Relaxed structures: P63/mcm Ti5Si3(0001) on P63/m Si3N4(0001)

1 cell of Ti5Si3(0001) on 1 of Si3N4(0001), with [2-1-10] along [11-20]; the film is strained by +2.1% and +2.1% in the plane and −0.8% along its normal. The learned potential PET-MAD placed the film on the substrate, for up to three pairs of terminations. DFT then relaxed up to 6 Å on each side of the interface, with the rest of the substrate held and the rest of the film rigid, and the same atoms of each slab alone.

The interface (52 N, 54 Si and 25 Ti atoms), relaxed in r2SCAN+rVV10:
131
Lattice="7.5971 0 0 -3.7985 6.5793 0 0 0 44.8" pbc="T T F"
N -0.004 4.39 6.983
N 5.223 0.261 7.176
N 1.411 1.934 7.183
N 4.756 4.396 7.18
Si 0.042 2.711 7.449
Si 1.431 5.266 7.446
Si -1.481 5.187 7.452
Si 5.189 1.179 8.581
Si 2.226 1.498 8.582
N 3.799 2.194 8.639
Si 3.978 3.906 8.583
N -1.04 2.274 8.679
N 2.345 4.546 8.68
N -1.315 6.343 8.681
N 5.251 0.237 10.102
N 1.377 1.915 10.102
N -0.002 4.386 10.1
N 4.764 4.431 10.103
Si -0.185 2.654 10.153
Si 1.59 5.095 10.155
Si -1.41 5.412 10.156
Si 5.178 1.157 11.565
Si 2.211 1.518 11.564
N -1.023 2.185 11.578
N 3.799 2.193 11.569
Si 4.006 3.905 11.565
N 2.416 4.599 11.578
N -1.394 6.373 11.579
N 5.205 0.201 13.021
N 1.37 1.972 13.021
Si -0.215 2.672 13.021
N 0 4.386 13.021
N 4.821 4.407 13.021
Si 1.592 5.057 13.021
Si -1.377 5.43 13.021
Si 5.176 1.149 14.472
Si 2.206 1.522 14.472
N -1.022 2.172 14.472
N 3.799 2.193 14.472
Si 4.014 3.907 14.472
N 2.428 4.608 14.472
N -1.406 6.378 14.472
N 5.205 0.201 15.923
N 1.37 1.972 15.923
Si -0.215 2.672 15.923
N 0 4.386 15.923
N 4.821 4.407 15.923
Si 1.592 5.057 15.923
Si -1.377 5.43 15.923
Si 5.176 1.149 17.375
Si 2.206 1.522 17.375
N -1.022 2.172 17.375
N 3.799 2.193 17.375
Si 4.014 3.907 17.375
N 2.428 4.608 17.375
N -1.406 6.378 17.375
N 5.205 0.201 18.826
N 1.37 1.972 18.826
Si -0.215 2.672 18.826
N 0 4.386 18.826
N 4.821 4.407 18.826
Si 1.592 5.057 18.826
Si -1.377 5.43 18.826
Si 5.177 1.147 20.286
Si 2.203 1.522 20.287
N -1.019 2.166 20.271
N 3.798 2.193 20.306
Si 4.015 3.91 20.286
N 2.432 4.614 20.271
N -1.413 6.378 20.271
N 5.205 0.206 21.744
N 1.373 1.968 21.745
Si -0.213 2.674 21.716
N 0 4.386 21.7
N 4.816 4.405 21.744
Si 1.589 5.059 21.716
Si -1.377 5.426 21.715
N -1.071 2.208 23.146
N 2.42 4.548 23.146
N -1.351 6.401 23.146
Si 5.171 1.142 23.222
Si 2.201 1.528 23.222
Si 4.021 3.908 23.222
N 3.798 2.193 23.315
N -0.001 4.386 24.496
N 5.373 0.155 24.634
N 1.246 1.848 24.634
Si -0.261 2.702 24.602
N 4.775 4.576 24.634
Si 1.587 5.002 24.602
Si -1.329 5.453 24.602
Ti 3.797 6.578 25.336
Ti 4.787 0.568 26.607
Ti 1.895 2.147 26.606
Ti 4.711 3.864 26.608
Si -0.847 2.177 26.797
Si 2.335 4.757 26.797
Si -1.489 6.224 26.797
Ti -0.001 4.385 27.764
Ti 3.798 6.578 27.835
Si 0.803 2.194 29.125
Si -2.301 4.784 29.125
Si 1.495 6.177 29.125
Ti 2.867 0.57 29.19
Ti 5.668 2.197 29.189
Ti 2.859 3.809 29.189
Ti -0.001 4.386 30.368
Ti 3.799 6.578 30.387
Ti 4.741 0.549 31.665
Si -0.818 2.192 31.662
Ti 1.905 2.198 31.663
Ti 4.749 3.827 31.662
Si 2.308 4.771 31.663
Si -1.491 6.191 31.664
Ti -0.001 4.386 32.929
Ti 3.797 6.578 32.935
Ti 2.842 0.547 34.191
Si 0.818 2.217 34.164
Ti 5.704 2.187 34.19
Ti 2.853 3.843 34.189
Si -2.287 4.762 34.164
Si 1.47 6.176 34.166
Ti -3.797 6.577 35.45
Ti -0.003 4.384 35.617
Ti 4.753 0.577 36.531
Ti 1.923 2.171 36.53
Ti 4.72 3.817 36.529
Si -0.815 2.162 36.75
Si 2.332 4.785 36.746
Si -1.515 6.203 36.75
Ti 3.795 6.572 37.886

The strained slab of P63/mcm Ti5Si3(0001) alone (15 Si and 25 Ti atoms), relaxed in r2SCAN+rVV10:
40
Lattice="7.5971 0 0 -3.7985 6.5793 0 0 0 25.6" pbc="T T F"
Ti 3.791 6.575 6.56
Si -0.864 2.173 7.663
Si 2.335 4.746 7.667
Si -1.492 6.23 7.665
Ti 4.78 0.505 7.921
Ti 1.839 2.176 7.923
Ti 4.756 3.889 7.921
Ti -0.008 4.382 8.824
Ti 3.792 6.577 8.992
Ti 2.834 0.539 10.244
Ti 5.699 2.186 10.241
Ti 2.841 3.844 10.244
Si 0.797 2.211 10.303
Si -2.291 4.771 10.301
Si 1.472 6.165 10.302
Ti -0.007 4.384 11.528
Ti 3.792 6.575 11.518
Ti 4.735 0.547 12.802
Si -0.824 2.19 12.8
Ti 1.899 2.196 12.8
Ti 4.742 3.826 12.8
Si 2.302 4.77 12.8
Si -1.498 6.189 12.801
Ti -0.008 4.384 14.066
Ti 3.791 6.576 14.073
Ti 2.836 0.545 15.328
Si 0.812 2.215 15.302
Ti 5.697 2.185 15.327
Ti 2.847 3.841 15.327
Si -2.293 4.761 15.302
Si 1.463 6.174 15.303
Ti 3.794 6.576 16.587
Ti -0.01 4.383 16.755
Ti 4.746 0.575 17.669
Ti 1.917 2.169 17.668
Ti 4.714 3.815 17.666
Si -0.821 2.16 17.887
Si 2.326 4.784 17.884
Si -1.521 6.201 17.888
Ti 3.789 6.571 19.024

The interface (52 N, 54 Si and 25 Ti atoms), relaxed in r2SCAN+rVV10:
131
Lattice="7.5971 0 0 -3.7985 6.5793 0 0 0 43.2" pbc="T T F"
N -0.004 4.39 6.703
N 5.223 0.261 6.896
N 1.411 1.934 6.902
N 4.756 4.396 6.9
Si 0.042 2.711 7.169
Si -1.481 5.187 7.171
Si 1.431 5.266 7.166
Si 5.189 1.179 8.301
Si 2.226 1.498 8.302
Si 3.978 3.906 8.303
N 3.799 2.194 8.359
N -1.04 2.274 8.399
N 2.345 4.546 8.4
N -1.315 6.343 8.401
N 5.251 0.237 9.822
N 1.377 1.915 9.822
N -0.002 4.386 9.82
N 4.764 4.431 9.823
Si -0.185 2.654 9.873
Si 1.59 5.095 9.875
Si -1.41 5.412 9.876
Si 5.178 1.157 11.285
Si 2.211 1.518 11.284
N -1.023 2.185 11.298
N 3.799 2.193 11.289
Si 4.006 3.905 11.285
N 2.416 4.599 11.298
N -1.394 6.373 11.299
N 5.205 0.201 12.741
N 1.37 1.972 12.741
Si -0.215 2.672 12.741
N 0 4.386 12.741
N 4.821 4.407 12.741
Si 1.592 5.057 12.741
Si -1.377 5.43 12.741
Si 5.176 1.149 14.192
Si 2.206 1.522 14.192
N -1.022 2.172 14.192
N 3.799 2.193 14.192
Si 4.014 3.907 14.192
N 2.428 4.608 14.192
N -1.406 6.378 14.192
N 5.205 0.201 15.643
N 1.37 1.972 15.643
Si -0.215 2.672 15.643
N 0 4.386 15.643
N 4.821 4.407 15.643
Si 1.592 5.057 15.643
Si -1.377 5.43 15.643
Si 5.176 1.149 17.095
Si 2.206 1.522 17.095
N -1.022 2.172 17.095
N 3.799 2.193 17.095
Si 4.014 3.907 17.095
N 2.428 4.608 17.095
N -1.406 6.378 17.095
N 5.205 0.201 18.546
N 1.37 1.972 18.546
Si -0.215 2.672 18.546
N 0 4.386 18.546
N 4.821 4.407 18.546
Si 1.592 5.057 18.546
Si -1.377 5.43 18.546
Si 5.18 1.153 20.001
Si 2.203 1.518 20.005
N -1.022 2.178 19.991
N 3.797 2.197 20.048
Si 4.009 3.916 20.003
N 2.422 4.609 19.993
N -1.402 6.376 19.99
N 5.212 0.2 21.445
N 1.361 1.963 21.449
Si -0.223 2.678 21.446
N 4.817 4.421 21.447
Si 1.589 5.051 21.448
Si -1.371 5.436 21.448
N -0.002 4.388 21.479
Si 5.192 1.088 22.936
Si 2.145 1.542 22.94
N -1.109 2.229 22.855
Si 4.055 3.956 22.935
N 2.421 4.512 22.859
N -1.328 6.425 22.862
N 3.8 2.195 23.102
N 5.357 0.1 24.326
N 1.205 1.905 24.323
N 4.835 4.576 24.329
Si -0.361 2.662 24.369
Si 1.673 4.943 24.377
Si -1.321 5.554 24.374
N 0 4.386 24.512
Ti -0.009 0.021 25.147
Ti 3.808 2.237 25.294
Si 2.368 0.275 26.483
Si 6.192 1.952 26.49
Ti 1.126 2.546 26.544
Si 2.825 4.433 26.501
Ti -2.192 4.369 26.568
Ti 1.051 6.33 26.559
Ti -0.004 0.033 27.668
Ti 3.785 2.228 27.73
Si 1.484 1.825 29.049
Ti -0.952 2.783 28.993
Ti 1.877 4.426 28.998
Ti -0.956 6.052 28.991
Si 5.291 0.431 29.052
Si 4.593 4.425 29.057
Ti -0.01 0.036 30.274
Ti 3.788 2.227 30.275
Si 2.299 0.422 31.546
Si 6.098 1.842 31.545
Ti 0.941 2.786 31.544
Ti -1.903 4.415 31.545
Si 2.972 4.422 31.544
Ti 0.934 6.064 31.547
Ti -0.01 0.035 32.823
Ti 3.79 2.227 32.823
Ti -0.948 2.789 34.032
Ti 1.876 4.421 34.035
Ti -0.95 6.054 34.033
Si 5.288 0.437 34.074
Si 1.49 1.826 34.071
Si 4.594 4.421 34.071
Ti -0.009 0.036 35.502
Ti 3.788 2.229 35.503
Ti 0.92 2.819 36.425
Ti -1.862 4.425 36.425
Ti 0.922 6.032 36.43
Si 2.322 0.387 36.525
Si 6.119 1.879 36.524
Si 2.932 4.423 36.526

The strained slab of P63/mcm Ti5Si3(0001) alone (15 Si and 25 Ti atoms), relaxed in r2SCAN+rVV10:
40
Lattice="7.5971 0 0 -3.7985 6.5793 0 0 0 25.6" pbc="T T F"
Ti -0.192 0.38 7.156
Ti 3.605 2.571 7.156
Si 2.13 0.742 8.258
Si 5.929 2.21 8.257
Si 2.759 4.765 8.256
Ti 0.804 3.039 8.547
Ti -2.186 4.765 8.549
Ti 0.805 6.493 8.549
Ti -0.192 0.38 9.605
Ti 3.607 2.573 9.605
Ti -1.15 3.106 10.878
Ti 1.725 4.766 10.878
Ti -1.15 6.426 10.879
Si 5.094 0.763 10.962
Si 1.297 2.189 10.961
Si 4.429 4.766 10.962
Ti -0.191 0.381 12.17
Ti 3.607 2.573 12.17
Si 2.116 0.767 13.448
Si 5.916 2.187 13.447
Ti 0.759 3.131 13.447
Ti -2.085 4.761 13.447
Si 2.79 4.767 13.446
Ti 0.752 6.41 13.449
Ti -0.192 0.381 14.725
Ti 3.607 2.572 14.725
Ti -1.131 3.135 15.934
Ti 1.694 4.766 15.937
Ti -1.132 6.399 15.935
Si 5.106 0.782 15.976
Si 1.308 2.171 15.973
Si 4.412 4.767 15.973
Ti -0.191 0.381 17.404
Ti 3.606 2.574 17.405
Ti 0.738 3.164 18.327
Ti -2.044 4.77 18.327
Ti 0.74 6.377 18.332
Si 2.14 0.733 18.427
Si 5.937 2.224 18.426
Si 2.75 4.768 18.428

The interface (52 N, 54 Si and 25 Ti atoms), relaxed in r2SCAN+rVV10:
131
Lattice="7.5971 0 0 -3.7985 6.5793 0 0 0 44.8" pbc="T T F"
N -0.004 4.39 6.979
N 5.223 0.261 7.172
N 1.411 1.934 7.178
N 4.756 4.396 7.176
Si 0.042 2.711 7.445
Si -1.481 5.187 7.447
Si 1.431 5.266 7.442
Si 5.189 1.179 8.577
Si 2.226 1.498 8.578
N 3.799 2.194 8.635
Si 3.978 3.906 8.579
N -1.04 2.274 8.675
N 2.345 4.546 8.676
N -1.315 6.343 8.677
N 5.251 0.237 10.098
N 1.377 1.915 10.098
Si -0.185 2.654 10.149
N -0.002 4.386 10.096
N 4.764 4.431 10.099
Si 1.59 5.095 10.151
Si -1.41 5.412 10.151
Si 5.178 1.157 11.56
Si 2.211 1.518 11.56
N -1.023 2.185 11.574
N 3.799 2.193 11.565
Si 4.006 3.905 11.561
N 2.416 4.599 11.574
N -1.394 6.373 11.575
N 5.205 0.201 13.016
N 1.37 1.972 13.016
Si -0.215 2.672 13.016
N 0 4.386 13.016
N 4.821 4.407 13.016
Si 1.592 5.057 13.016
Si -1.377 5.43 13.016
Si 5.176 1.149 14.468
Si 2.206 1.522 14.468
N -1.022 2.172 14.468
N 3.799 2.193 14.468
Si 4.014 3.907 14.468
N 2.428 4.608 14.468
N -1.406 6.378 14.468
N 5.205 0.201 15.919
N 1.37 1.972 15.919
Si -0.215 2.672 15.919
N 0 4.386 15.919
N 4.821 4.407 15.919
Si 1.592 5.057 15.919
Si -1.377 5.43 15.919
Si 5.176 1.149 17.37
Si 2.206 1.522 17.37
N -1.022 2.172 17.37
N 3.799 2.193 17.37
Si 4.014 3.907 17.37
N 2.428 4.608 17.37
N -1.406 6.378 17.37
N 5.205 0.201 18.822
N 1.37 1.972 18.822
Si -0.215 2.672 18.822
N 0 4.386 18.822
N 4.821 4.407 18.822
Si 1.592 5.057 18.822
Si -1.377 5.43 18.822
Si 5.175 1.143 20.285
Si 2.201 1.526 20.285
N -1.023 2.165 20.263
N 3.799 2.193 20.315
Si 4.02 3.91 20.285
N 2.435 4.611 20.263
N -1.412 6.382 20.263
N 5.2 0.195 21.741
N 1.368 1.978 21.741
Si -0.223 2.672 21.706
N 0 4.386 21.704
N 4.828 4.406 21.741
Si 1.596 5.05 21.706
Si -1.373 5.436 21.706
N -1.108 2.202 23.12
N 2.446 4.518 23.12
N -1.337 6.437 23.12
Si 5.154 1.113 23.231
Si 2.185 1.559 23.232
Si 4.056 3.907 23.232
N 3.799 2.193 23.364
N 0 4.386 24.476
N 5.358 0.099 24.621
N 1.206 1.889 24.622
Si -0.313 2.703 24.55
N 4.833 4.59 24.621
Si 1.615 4.955 24.55
Si -1.3 5.499 24.55
Ti 5.619 0.069 26.547
Ti 1.049 1.679 26.548
Ti 4.729 4.833 26.547
Si -1.453 2.553 26.66
Si 2.316 4.045 26.659
Si -0.86 6.56 26.659
Ti 3.799 2.192 27.674
Ti 0.001 4.385 27.654
Si 4.601 0.007 29.069
Ti -0.93 1.629 29.09
Si 1.504 2.59 29.069
Si 5.291 3.98 29.068
Ti 2.852 4.957 29.09
Ti -1.921 6.571 29.09
Ti 3.799 2.193 30.299
Ti 0.001 4.385 30.288
Si 2.982 0 31.586
Ti 0.944 1.643 31.588
Si -1.49 2.58 31.587
Si 2.31 4 31.586
Ti -2.847 4.944 31.586
Ti 1.906 6.573 31.586
Ti 3.799 2.193 32.858
Ti 0.001 4.385 32.857
Ti -0.951 1.649 34.121
Si 1.489 2.576 34.077
Si -2.31 4.003 34.075
Ti 2.849 4.93 34.119
Ti -1.89 6.578 34.12
Si 0.828 6.578 34.075
Ti 3.801 2.192 35.417
Ti 0.001 4.388 35.418
Ti 5.699 0.003 36.474
Ti 0.954 1.645 36.475
Ti -2.847 4.94 36.475
Si 2.987 0.001 36.72
Si -1.491 2.586 36.714
Si 2.308 3.999 36.715
Ti 3.796 2.201 37.859
Ti -0.002 4.384 37.86

The strained slab of P63/mcm Ti5Si3(0001) alone (15 Si and 25 Ti atoms), relaxed in r2SCAN+rVV10:
40
Lattice="7.5971 0 0 -3.7985 6.5793 0 0 0 25.6" pbc="T T F"
Si 2.912 0 7.098
Si -1.454 2.521 7.098
Si 2.345 4.061 7.098
Ti 5.637 0.001 7.253
Ti 0.982 1.698 7.253
Ti -2.816 4.881 7.253
Ti 3.799 2.194 8.175
Ti 0.002 4.386 8.175
Ti 1.89 0 9.629
Si 4.585 0 9.625
Ti -0.943 1.636 9.629
Si 1.507 2.608 9.624
Si -2.291 3.97 9.625
Ti 2.855 4.943 9.63
Ti 3.799 2.194 10.869
Ti 0.002 4.385 10.87
Si 2.982 0 12.15
Ti -2.847 4.944 12.15
Ti 0.944 1.643 12.152
Si -1.49 2.58 12.151
Si 2.31 4 12.15
Ti 1.906 6.573 12.15
Ti 3.799 2.193 13.422
Ti 0.001 4.385 13.421
Si 1.489 2.576 14.641
Si -2.31 4.003 14.639
Si 0.828 6.578 14.639
Ti -0.951 1.649 14.685
Ti 2.849 4.93 14.683
Ti -1.889 6.578 14.684
Ti 3.801 2.192 15.981
Ti 0.001 4.388 15.982
Ti 5.699 0.003 17.038
Ti 0.954 1.645 17.039
Ti -2.847 4.94 17.039
Si 2.987 0.001 17.284
Si -1.491 2.586 17.278
Si 2.308 3.999 17.279
Ti 3.796 2.201 18.423
Ti -0.001 4.384 18.424
